Relaxed crystal structures

YbCo2Si2 (I4/mmm), relaxed in r2SCAN:
{"group": "I4/mmm", "cell": {"a": 3.832, "c": 9.708}, "sites": [["Yb", "2a", 0, 0, 0], ["Co", "4d", 0, 0.5, 0.25], ["Si", "4e", 0, 0, 0.3707]]}

CeCo2Si2 (I4/mmm), relaxed in r2SCAN:
{"group": "I4/mmm", "cell": {"a": 4.011, "c": 9.487}, "sites": [["Ce", "2a", 0, 0, 0], ["Co", "4d", 0, 0.5, 0.25], ["Si", "4e", 0, 0, 0.3648]]}

CeCo2Si2 (I4/mmm), no spin, relaxed in r2SCAN:
{"group": "I4/mmm", "cell": {"a": 3.901, "c": 9.816}, "sites": [["Ce", "2a", 0, 0, 0], ["Co", "4d", 0, 0.5, 0.25], ["Si", "4e", 0, 0, 0.3686]]}

ZrCo2Be2 (C2/m), no spin, relaxed in r2SCAN:
{"group": "C2/m", "cell": {"a": 8.912, "b": 3.643, "c": 3.962, "beta": 115.88}, "sites": [["Zr", "2a", 0, 0, 0], ["Co", "4i", 0.3606, 0, 0.2764], ["Be", "4i", 0.2541, 0, 0.6751]]}
